Relaxed structures from a DFT study of As on S's site at the I2 stacking fault on (0001) in CdS (P63mc)

They can include metastable forms and reference structures, such as a clean host or a free molecule. Learned potentials proposed many of the starting structures, and made any amorphous part.

A guest at one site (AsCd96S95, charge -1), relaxed in r2SCAN:
192
Lattice="12.4917 -7.2121 0 0 14.4242 0 -2.082 -1.202 27.0713" pbc="T T T"
S 6.25 -3.608 2.538
S 10.407 -3.604 2.532
S -0.001 -0.001 2.536
S 4.167 -0.002 2.532
S 8.332 -0.002 2.538
S 2.083 3.609 2.532
S 6.25 3.608 2.529
S 10.406 3.604 2.538
S 0.001 7.216 2.538
S 4.164 7.216 2.538
S 8.325 7.209 2.538
S 2.083 10.814 2.532
Cd 10.406 -6.008 3.37
Cd 4.164 -2.408 3.371
Cd 8.329 -2.405 3.387
Cd 2.084 1.202 3.372
Cd 6.249 1.205 3.371
Cd 10.41 1.202 3.387
Cd -0.003 4.81 3.371
Cd 4.168 4.809 3.37
Cd 8.327 4.807 3.388
Cd 2.082 8.414 3.387
Cd 6.247 8.414 3.387
Cd 0.001 12.015 3.37
S 10.401 -6.003 5.909
S 4.163 -2.416 5.909
S 8.328 -2.404 5.928
S 2.083 1.202 5.907
S 6.255 1.209 5.908
S 10.41 1.202 5.928
S -0.01 4.812 5.909
S 4.175 4.812 5.908
S 8.328 4.808 5.928
S 2.082 8.413 5.928
S 6.246 8.414 5.928
S 0.002 12.008 5.909
Cd -0.009 -0.006 6.738
Cd 4.174 -0.005 6.739
Cd 2.083 3.616 6.739
Cd 6.244 -3.605 6.775
Cd 10.412 -3.607 6.779
Cd 8.325 0.001 6.775
Cd 6.244 3.605 6.779
Cd 10.413 3.607 6.775
Cd 0.001 7.209 6.775
Cd 4.164 7.209 6.775
Cd 8.331 7.213 6.775
Cd 2.082 10.82 6.779
S 6.244 -3.605 9.313
S 10.414 -3.608 9.317
S -0.017 -0.011 9.26
S 4.182 -0.011 9.261
S 8.326 0.001 9.313
S 2.083 3.627 9.26
S 6.243 3.604 9.317
S 10.413 3.607 9.313
S 0 7.209 9.313
S 4.165 7.209 9.313
S 8.331 7.213 9.313
S 2.082 10.822 9.317
Cd 10.41 1.202 10.147
Cd 6.246 8.414 10.146
Cd 10.431 -6.019 10.166
Cd 4.161 -2.382 10.166
Cd 8.33 -2.405 10.151
Cd 2.082 1.202 10.161
Cd 6.226 1.193 10.167
Cd 0.018 4.794 10.166
Cd 4.147 4.795 10.166
Cd 8.326 4.807 10.151
Cd 2.082 8.416 10.151
Cd 0.003 12.042 10.166
S 10.36 -5.994 12.706
S 4.175 -2.456 12.706
S 8.305 -2.391 12.698
As 2.083 1.202 12.701
S 6.296 1.218 12.706
S 10.41 1.202 12.692
S -0.039 4.842 12.706
S 4.204 4.843 12.706
S 8.352 4.821 12.698
S 2.082 8.387 12.698
S 6.246 8.414 12.692
S -0.01 11.968 12.706
Cd 8.303 -4.788 13.534
Cd 2.082 -1.194 13.53
Cd 6.211 -1.182 13.518
Cd 10.381 -1.191 13.534
Cd 0.007 2.399 13.53
Cd 4.157 2.4 13.53
Cd 8.353 2.423 13.533
Cd 2.082 5.969 13.518
Cd 6.276 6.021 13.534
Cd 10.446 6.03 13.518
Cd 0.005 9.585 13.533
Cd 4.159 9.585 13.534
S 8.312 -4.795 16.092
S 2.082 -1.247 16.125
S 6.235 -1.196 16.082
S 10.391 -1.195 16.092
S -0.038 2.426 16.125
S 4.203 2.426 16.125
S 8.344 2.417 16.092
S 2.082 5.997 16.082
S 6.266 6.017 16.092
S 10.422 6.016 16.082
S 0.004 9.595 16.092
S 4.16 9.596 16.092
Cd 6.227 -3.597 16.91
Cd 10.387 -3.593 16.939
Cd 0.022 0.012 16.895
Cd 4.142 0.012 16.895
Cd 8.31 0.012 16.91
Cd 2.082 3.58 16.894
Cd 6.269 3.619 16.94
Cd 10.43 3.615 16.91
Cd -0.002 7.19 16.91
Cd 4.166 7.19 16.91
Cd 8.346 7.224 16.91
Cd 2.082 10.791 16.939
S 6.241 -3.605 19.47
S 10.399 -3.6 19.495
S 0.001 0 19.467
S 4.164 0 19.466
S 8.324 0.004 19.47
S 2.082 3.605 19.466
S 6.257 3.612 19.495
S 10.416 3.608 19.47
S -0.001 7.206 19.47
S 4.166 7.206 19.47
S 8.333 7.216 19.47
S 2.082 10.805 19.495
Cd 8.319 -4.808 20.301
Cd 2.082 -1.202 20.284
Cd 6.24 -1.199 20.293
Cd 10.404 -1.195 20.3
Cd 0.001 2.404 20.284
Cd 4.164 2.403 20.283
Cd 8.338 2.405 20.3
Cd 2.083 6.003 20.292
Cd 6.252 6.018 20.3
Cd 10.416 6.013 20.294
Cd -0.004 9.607 20.301
Cd 4.168 9.607 20.3
S 2.083 -1.203 22.844
S 6.247 -1.202 22.848
S 0 2.404 22.844
S 4.165 2.404 22.843
S 2.083 6.01 22.848
S 10.41 6.01 22.85
S 8.326 -4.809 22.855
S 10.409 -1.199 22.854
S 8.332 2.403 22.854
S 6.247 6.013 22.854
S -0.001 9.614 22.855
S 4.166 9.613 22.854
Cd 6.245 -3.604 23.68
Cd 10.412 -3.607 23.673
Cd 0.003 0.001 23.673
Cd 4.163 0.001 23.673
Cd 8.326 0 23.682
Cd 2.083 3.604 23.673
Cd 6.246 3.605 23.671
Cd 10.411 3.608 23.682
Cd 0.002 7.209 23.68
Cd 4.163 7.21 23.682
Cd 8.33 7.211 23.683
Cd 2.083 10.819 23.673
S 6.244 -3.605 26.229
S 10.41 -3.605 26.225
S 0.001 0 26.224
S 4.165 0 26.224
S 8.327 0 26.231
S 2.083 3.607 26.224
S 6.248 3.606 26.222
S 10.41 3.605 26.231
S 0.001 7.209 26.229
S 4.164 7.211 26.23
S 8.328 7.211 26.231
S 2.084 10.817 26.225
Cd 4.164 -4.809 27.064
Cd 8.328 -4.806 27.059
Cd -2.08 -1.201 27.063
Cd 2.083 -1.202 27.059
Cd 6.246 -1.202 27.065
Cd 0.001 2.404 27.059
Cd 4.166 2.405 27.056
Cd 8.326 2.404 27.064
Cd -2.082 6.01 27.064
Cd 2.083 6.009 27.065
Cd 6.245 6.007 27.064
Cd 0.002 9.614 27.059

A guest at one site (AsCd96S95, charge -1), relaxed in r2SCAN:
192
Lattice="12.4917 -7.2121 0 0 14.4242 0 -2.082 -1.202 27.0713" pbc="T T T"
Cd 0 0 -0.002
S 6.246 -3.606 2.543
S 10.41 -3.606 2.541
S -0.002 -0.001 2.547
S 4.166 0 2.537
S 8.329 0 2.538
S 2.082 3.608 2.537
S 6.247 3.607 2.533
S 10.408 3.607 2.535
S 0.001 7.212 2.543
S 4.164 7.213 2.538
S 8.328 7.21 2.535
S 2.082 10.819 2.541
Cd 10.405 -6.01 3.376
Cd 4.164 -2.404 3.376
Cd 8.329 -2.404 3.376
Cd 2.084 1.203 3.371
Cd 6.247 1.203 3.371
Cd 10.41 1.204 3.373
Cd 0 4.808 3.376
Cd 4.166 4.808 3.371
Cd 8.328 4.808 3.374
Cd 2.082 8.415 3.376
Cd 6.248 8.413 3.373
Cd -0.002 12.016 3.376
S 10.404 -6.008 5.92
S 4.164 -2.409 5.92
S 8.328 -2.409 5.92
S 2.081 1.201 5.915
S 6.248 1.202 5.915
S 10.415 1.205 5.918
S -0.004 4.81 5.92
S 4.165 4.81 5.915
S 8.332 4.811 5.918
S 2.078 8.417 5.92
S 6.251 8.417 5.918
S -0.001 12.014 5.92
Cd -0.005 -0.003 6.748
Cd 8.334 -0.002 6.749
Cd 4.165 7.218 6.749
Cd 6.246 -3.606 6.77
Cd 10.411 -3.606 6.772
Cd 4.164 -0.003 6.754
Cd 2.08 3.608 6.754
Cd 6.249 3.608 6.754
Cd 10.408 3.606 6.772
Cd 0 7.212 6.77
Cd 8.327 7.211 6.772
Cd 2.082 10.819 6.772
S 6.246 -3.602 9.312
S 10.414 -3.608 9.313
S -0.016 -0.009 9.286
S 4.164 -0.002 9.291
S 8.344 -0.009 9.286
S 2.08 3.608 9.291
S 6.248 3.608 9.29
S 10.406 3.604 9.313
S 0.004 7.21 9.312
S 4.164 7.231 9.287
S 8.324 7.21 9.313
S 2.082 10.823 9.313
Cd 2.069 1.195 10.119
Cd 6.258 1.195 10.12
Cd 4.164 4.822 10.12
Cd 10.409 -6.014 10.157
Cd 4.164 -2.396 10.162
Cd 8.331 -2.403 10.157
Cd 10.41 1.198 10.158
Cd 0.007 4.804 10.162
Cd 8.321 4.804 10.163
Cd 2.085 8.416 10.157
Cd 6.243 8.417 10.158
Cd -0.004 12.022 10.157
S 2.063 1.191 12.64
S 6.264 1.191 12.641
S 4.164 4.829 12.641
S 10.411 -6.012 12.696
S 4.164 -2.398 12.702
S 8.328 -2.402 12.696
S 10.408 1.2 12.696
S 0.005 4.805 12.702
S 8.322 4.805 12.703
S 2.084 8.414 12.696
S 6.243 8.414 12.696
S -0.001 12.022 12.696
Cd 8.328 -4.808 13.531
Cd 10.414 -1.205 13.543
Cd 4.163 2.403 13.543
Cd 10.405 6.007 13.543
Cd 0 9.616 13.531
Cd 4.163 9.622 13.543
Cd 2.082 -1.18 13.551
Cd 6.245 -1.18 13.551
Cd 0.019 2.393 13.551
Cd 8.308 2.393 13.552
Cd 2.101 5.998 13.551
Cd 6.226 5.998 13.551
S 8.328 -4.808 16.077
S 2.069 -1.253 16.09
S 6.26 -1.253 16.09
S 10.389 -1.19 16.09
S -0.051 2.418 16.09
As 4.165 2.404 16.082
S 8.38 2.418 16.091
S 2.045 6.047 16.09
S 6.284 6.048 16.091
S 10.432 6.022 16.09
S 0.001 9.616 16.077
S 4.164 9.592 16.09
Cd 6.244 -3.635 16.922
Cd 10.386 -3.59 16.923
Cd 0.035 0.02 16.909
Cd 4.164 0.006 16.911
Cd 8.294 0.02 16.91
Cd 2.088 3.602 16.91
Cd 6.241 3.603 16.909
Cd 10.435 3.622 16.923
Cd -0.026 7.225 16.922
Cd 4.164 7.172 16.91
Cd 8.355 7.225 16.923
Cd 2.084 10.789 16.923
S 6.247 -3.615 19.48
S 10.402 -3.603 19.48
S 0.003 0.002 19.473
S 4.164 -0.036 19.504
S 8.325 0.002 19.473
S 2.051 3.624 19.503
S 6.277 3.624 19.503
S 10.418 3.609 19.48
S -0.007 7.218 19.48
S 4.164 7.209 19.473
S 8.335 7.218 19.48
S 2.081 10.81 19.48
Cd 4.164 2.405 20.215
Cd 8.328 -4.808 20.306
Cd 2.079 -1.207 20.306
Cd 6.249 -1.207 20.306
Cd 10.404 -1.198 20.296
Cd -0.005 2.404 20.306
Cd 8.334 2.404 20.306
Cd 2.079 6.015 20.305
Cd 6.249 6.015 20.306
Cd 10.416 6.014 20.296
Cd 0 9.616 20.306
Cd 4.164 9.609 20.295
S 4.164 2.404 22.811
S 8.328 -4.808 22.863
S 2.076 -1.206 22.866
S 6.252 -1.206 22.865
S 10.41 -1.202 22.855
S -0.006 2.4 22.866
S 8.335 2.401 22.865
S 2.082 6.017 22.865
S 6.246 6.018 22.865
S 10.41 6.01 22.855
S 0 9.616 22.863
S 4.164 9.617 22.855
Cd 6.244 -3.608 23.684
Cd 10.409 -3.603 23.683
Cd -0.003 -0.002 23.687
Cd 4.164 0.012 23.655
Cd 8.331 -0.002 23.685
Cd 2.093 3.6 23.655
Cd 6.235 3.6 23.654
Cd 10.411 3.609 23.684
Cd -0.002 7.211 23.684
Cd 4.164 7.215 23.685
Cd 8.331 7.211 23.684
Cd 2.084 10.816 23.683
S 6.245 -3.607 26.238
S 10.409 -3.605 26.237
S -0.001 0 26.241
S 4.164 0.002 26.218
S 8.328 0 26.239
S 2.084 3.605 26.218
S 6.244 3.605 26.216
S 10.411 3.608 26.238
S -0.001 7.212 26.238
S 4.164 7.213 26.239
S 8.33 7.212 26.238
S 2.083 10.817 26.237
Cd 4.164 -4.809 27.066
Cd 8.328 -4.808 27.064
Cd 2.088 -1.2 27.056
Cd 6.241 -1.2 27.058
Cd 0.005 2.408 27.057
Cd 4.164 2.404 27.053
Cd 8.323 2.407 27.055
Cd -2.082 6.011 27.066
Cd 2.082 6.005 27.058
Cd 6.246 6.004 27.055
Cd 0 9.616 27.064

A guest at one site (AsCd96S95, charge -1), relaxed in r2SCAN:
192
Lattice="12.4917 -7.2121 0 0 14.4242 0 -2.082 -1.202 27.0713" pbc="T T T"
Cd 6.244 -3.605 0.006
Cd 8.327 0 0.006
Cd 6.248 3.607 0.006
Cd 0.001 7.21 0.006
Cd 4.163 7.212 0.006
S 6.243 -3.604 2.547
S 10.41 -3.593 2.524
S 0 0 2.515
S 4.176 -0.007 2.524
S 8.328 0 2.546
S 2.082 3.619 2.524
S 6.249 3.608 2.547
S 10.398 3.6 2.524
S 0 7.209 2.547
S 4.164 7.212 2.546
S 8.317 7.205 2.524
S 2.094 10.811 2.524
Cd 10.402 -6.005 3.347
Cd 2.091 1.207 3.348
Cd 0 12.011 3.347
Cd 4.159 -2.401 3.399
Cd 8.329 -2.406 3.393
Cd 6.244 1.202 3.393
Cd 10.411 1.204 3.392
Cd 0 4.802 3.399
Cd 4.163 4.806 3.392
Cd 8.333 4.811 3.399
Cd 2.081 8.416 3.393
Cd 6.248 8.415 3.392
S 10.396 -6.002 5.867
S 4.15 -2.396 5.937
S 8.326 -2.406 5.931
S 2.096 1.21 5.867
S 6.246 1.205 5.931
S 10.413 1.201 5.93
S 0 4.792 5.937
S 4.167 4.807 5.931
S 8.342 4.816 5.938
S 2.08 8.413 5.931
S 6.247 8.417 5.93
S 0 12.004 5.867
Cd 6.235 -3.6 6.769
Cd 10.405 -3.635 6.783
Cd 0 0 6.781
Cd 4.142 0.019 6.783
Cd 8.328 0 6.766
Cd 2.088 3.577 6.783
Cd 6.257 3.613 6.769
Cd 10.438 3.616 6.783
Cd 0 7.2 6.769
Cd 4.164 7.212 6.766
Cd 8.35 7.231 6.783
Cd 2.055 10.828 6.783
S 6.219 -3.59 9.315
S 10.365 -3.576 9.322
As 0.002 0 9.322
S 4.214 0.024 9.322
S 8.329 0 9.311
S 2.128 3.637 9.321
S 6.274 3.622 9.315
S 10.407 3.552 9.321
S 0.001 7.18 9.315
S 4.164 7.213 9.311
S 8.28 7.236 9.322
S 2.086 10.765 9.322
Cd 4.122 -2.379 10.122
Cd 8.296 -2.393 10.148
Cd 6.272 1.225 10.148
Cd 10.417 1.169 10.148
Cd 0.001 4.759 10.122
Cd 4.197 4.819 10.148
Cd 8.371 4.833 10.122
Cd 2.076 8.382 10.147
Cd 6.221 8.437 10.148
Cd 10.42 -6.016 10.155
Cd 2.074 1.198 10.156
Cd 0 12.031 10.156
S 10.371 -5.988 12.746
S 4.15 -2.396 12.688
S 8.308 -2.397 12.705
S 2.122 1.225 12.747
S 6.263 1.216 12.706
S 10.414 1.181 12.706
S 0 4.791 12.688
S 4.185 4.816 12.706
S 8.343 4.817 12.688
S 2.078 8.393 12.705
S 6.23 8.429 12.706
S 0 11.975 12.747
Cd 2.061 -1.19 13.513
Cd 6.225 -1.19 13.518
Cd 10.411 -1.226 13.519
Cd 0 2.379 13.513
Cd 8.349 2.417 13.519
Cd 2.082 5.986 13.518
Cd 6.268 6.022 13.519
Cd 10.431 6.023 13.514
Cd 4.144 9.629 13.519
Cd 8.303 -4.794 13.554
Cd 4.19 2.419 13.554
Cd 0 9.587 13.554
S 8.312 -4.799 16.11
S 2.082 -1.202 16.085
S 6.24 -1.197 16.079
S 10.408 -1.21 16.08
S 0 2.404 16.085
S 4.18 2.413 16.11
S 8.336 2.407 16.08
S 2.084 6.002 16.079
S 6.252 6.015 16.08
S 10.41 6.01 16.086
S 0 9.598 16.11
S 4.156 9.619 16.08
Cd 6.229 -3.596 16.919
Cd 10.411 -3.613 16.913
Cd 0 0 16.91
Cd 4.158 0.002 16.912
Cd 8.328 0 16.901
Cd 2.081 3.6 16.912
Cd 6.263 3.616 16.92
Cd 10.415 3.61 16.914
Cd 0 7.192 16.919
Cd 4.164 7.212 16.901
Cd 8.334 7.215 16.914
Cd 2.077 10.822 16.913
S 6.241 -3.603 19.472
S 10.41 -3.607 19.469
S 0 0 19.467
S 4.164 0 19.467
S 8.327 0 19.458
S 2.082 3.606 19.467
S 6.252 3.609 19.473
S 10.41 3.606 19.469
S 0.001 7.206 19.472
S 4.164 7.212 19.458
S 8.328 7.212 19.469
S 2.081 10.819 19.469
Cd 8.325 -4.806 20.291
Cd 2.082 -1.201 20.295
Cd 6.247 -1.198 20.296
Cd 10.406 -1.203 20.294
Cd 0.001 2.403 20.295
Cd 4.166 2.405 20.289
Cd 8.331 2.401 20.296
Cd 2.086 6.008 20.296
Cd 6.245 6.015 20.296
Cd 10.411 6.01 20.296
Cd 0 9.613 20.291
Cd 4.161 9.613 20.294
S 8.326 -4.806 22.843
S 2.084 -1.202 22.845
S 6.247 -1.201 22.845
S 10.409 -1.2 22.843
S 0.002 2.406 22.845
S 4.163 2.403 22.84
S 8.328 2.401 22.846
S 2.083 6.01 22.845
S 6.243 6.012 22.846
S 10.41 6.01 22.846
S 0.001 9.613 22.843
S 4.165 9.614 22.843
Cd 6.244 -3.605 23.68
Cd 10.409 -3.605 23.674
Cd 0.001 0.001 23.677
Cd 4.166 0.002 23.681
Cd 8.328 -0.002 23.685
Cd 2.085 3.606 23.681
Cd 6.244 3.605 23.673
Cd 10.411 3.604 23.676
Cd 0 7.209 23.68
Cd 4.162 7.213 23.685
Cd 8.327 7.214 23.676
Cd 2.083 10.817 23.674
S 6.24 -3.604 26.225
S 10.41 -3.603 26.218
S 0.004 0.002 26.221
S 4.169 0.004 26.226
S 8.328 -0.006 26.228
S 2.088 3.608 26.226
S 6.243 3.604 26.218
S 10.41 3.601 26.221
S -0.001 7.206 26.225
S 4.159 7.216 26.228
S 8.324 7.215 26.221
S 2.085 10.816 26.218
Cd 8.327 -4.803 27.058
Cd 2.087 -1.205 27.058
Cd 0 2.409 27.058
Cd 8.323 2.402 27.058
Cd 6.242 6.007 27.058
Cd 10.41 6.01 27.052
Cd 0.005 9.613 27.058

A guest at one site (AsCd96S95, charge -1), relaxed in r2SCAN:
192
Lattice="12.4917 -7.2121 0 0 14.4242 0 -2.082 -1.202 27.0713" pbc="T T T"
Cd 6.235 -3.599 0.008
Cd 10.406 -3.633 0.017
Cd 0 0.001 0.011
Cd 4.141 0.019 0.017
Cd 8.328 0.001 -0.001
Cd 2.086 3.579 0.017
Cd 6.256 3.613 0.008
Cd 10.436 3.617 0.016
Cd 0 7.201 0.008
Cd 4.164 7.213 0
Cd 8.35 7.231 0.016
Cd 2.055 10.83 0.017
S 8.328 0.001 2.544
S 4.164 7.213 2.544
S 6.221 -3.591 2.554
S 10.367 -3.572 2.555
As 0 0 2.551
S 4.214 0.022 2.555
S 2.125 3.64 2.555
S 6.271 3.621 2.554
S 10.403 3.553 2.555
S 0 7.184 2.554
S 8.278 7.234 2.555
S 2.089 10.766 2.555
Cd 10.417 -6.014 3.383
Cd 4.123 -2.38 3.363
Cd 8.298 -2.391 3.385
Cd 2.074 1.198 3.383
Cd 6.271 1.222 3.385
Cd 10.413 1.171 3.385
Cd 0 4.762 3.363
Cd 4.193 4.822 3.385
Cd 8.369 4.832 3.362
Cd 2.078 8.384 3.385
Cd 6.22 8.434 3.385
Cd 0 12.03 3.384
S 4.16 -2.401 5.929
S 8.32 -2.398 5.942
S 6.254 1.207 5.942
S 10.409 1.194 5.942
S 0 4.804 5.929
S 4.171 4.814 5.942
S 8.332 4.811 5.929
S 2.082 8.406 5.942
S 6.238 8.419 5.942
S 10.378 -5.991 5.973
S 2.113 1.221 5.973
S 0 11.984 5.973
Cd -0.001 0.001 6.681
Cd 6.238 -3.6 6.756
Cd 10.407 -3.597 6.769
Cd 4.172 -0.001 6.768
Cd 8.328 0.001 6.767
Cd 2.084 3.615 6.768
Cd 6.254 3.612 6.757
Cd 10.404 3.601 6.769
Cd 0 7.204 6.756
Cd 4.164 7.213 6.767
Cd 8.32 7.211 6.769
Cd 2.087 10.813 6.769
S 6.246 -3.605 9.316
S 10.41 -3.597 9.328
S -0.001 0.001 9.276
S 4.171 -0.003 9.327
S 8.328 0.001 9.323
S 2.082 3.615 9.327
S 6.246 3.607 9.317
S 10.402 3.603 9.328
S 0 7.213 9.316
S 4.164 7.213 9.323
S 8.321 7.208 9.328
S 2.089 10.815 9.328
Cd 10.419 -6.015 10.115
Cd 4.167 -2.405 10.148
Cd 8.325 -2.403 10.143
Cd 2.072 1.197 10.113
Cd 6.247 1.205 10.143
Cd 10.411 1.201 10.143
Cd 0 4.813 10.148
Cd 4.166 4.809 10.143
Cd 8.324 4.807 10.149
Cd 2.08 8.413 10.144
Cd 6.245 8.417 10.143
Cd 0 12.033 10.115
S 10.411 -6.01 12.679
S 4.165 -2.403 12.702
S 8.326 -2.403 12.698
S 2.079 1.202 12.677
S 6.246 1.204 12.698
S 10.41 1.203 12.698
S 0 4.81 12.702
S 4.165 4.809 12.698
S 8.327 4.809 12.703
S 2.081 8.414 12.698
S 6.246 8.416 12.698
S 0 12.023 12.679
Cd 8.333 -4.81 13.521
Cd 2.078 -1.198 13.518
Cd 6.246 -1.2 13.529
Cd 10.409 -1.201 13.527
Cd 0 2.4 13.518
Cd 4.157 2.401 13.519
Cd 8.329 2.404 13.53
Cd 2.083 6.01 13.529
Cd 6.245 6.012 13.53
Cd 10.414 6.014 13.518
Cd 0 9.624 13.521
Cd 4.164 9.616 13.527
S 8.328 -4.807 16.072
S 2.083 -1.2 16.07
S 6.246 -1.201 16.079
S 10.409 -1.199 16.077
S 0.001 2.405 16.07
S 4.16 2.403 16.07
S 8.327 2.403 16.079
S 2.082 6.011 16.079
S 6.243 6.012 16.079
S 10.411 6.012 16.071
S 0 9.618 16.072
S 4.165 9.616 16.077
Cd 6.246 -3.605 16.916
Cd 10.411 -3.604 16.908
Cd 0.001 0.002 16.91
Cd 4.163 0.001 16.915
Cd 8.328 -0.001 16.92
Cd 2.082 3.607 16.915
Cd 6.241 3.604 16.909
Cd 10.41 3.608 16.911
Cd 0 7.214 16.916
Cd 4.162 7.214 16.92
Cd 8.328 7.213 16.911
Cd 2.083 10.82 16.908
S 6.241 -3.603 19.46
S 10.41 -3.602 19.452
S 0.004 0.003 19.454
S 4.168 0.004 19.46
S 8.328 -0.005 19.463
S 2.087 3.609 19.46
S 6.241 3.605 19.453
S 10.41 3.603 19.455
S -0.001 7.208 19.46
S 4.159 7.216 19.463
S 8.324 7.215 19.455
S 2.085 10.818 19.452
Cd 8.328 -4.802 20.292
Cd 2.086 -1.203 20.292
Cd 6.245 -1.202 20.312
Cd 10.41 -1.203 20.311
Cd 0 2.41 20.292
Cd 4.164 2.405 20.312
Cd 8.323 2.403 20.292
Cd 2.081 6.011 20.312
Cd 6.241 6.008 20.292
Cd 10.41 6.011 20.287
Cd 0.004 9.615 20.292
Cd 4.162 9.619 20.311
S 8.328 -4.793 22.83
S 2.094 -1.208 22.83
S 0 2.419 22.83
S 8.316 2.398 22.83
S 6.234 6.004 22.83
S 10.41 6.011 22.821
S 0.012 9.61 22.83
S 6.245 -1.201 22.852
S 10.41 -1.204 22.852
S 4.166 2.406 22.852
S 2.082 6.011 22.852
S 4.161 9.619 22.852
Cd 6.246 -3.607 23.699
Cd 10.41 -3.611 23.705
Cd 0.009 0.006 23.652
Cd 4.161 0.002 23.699
Cd 8.329 0.002 23.698
Cd 2.081 3.605 23.699
Cd 6.25 3.61 23.705
Cd 10.41 3.597 23.652
Cd -0.002 7.215 23.699
Cd 4.166 7.214 23.698
Cd 8.319 7.218 23.652
Cd 2.077 10.822 23.705
S 6.243 -3.607 26.237
S 10.41 -3.619 26.243
S 0.015 0.01 26.172
S 4.163 0.004 26.237
S 8.331 -0.001 26.237
S 2.085 3.605 26.237
S 6.258 3.614 26.243
S 10.409 3.59 26.172
S -0.004 7.212 26.237
S 4.164 7.217 26.237
S 8.312 7.222 26.172
S 2.069 10.826 26.243
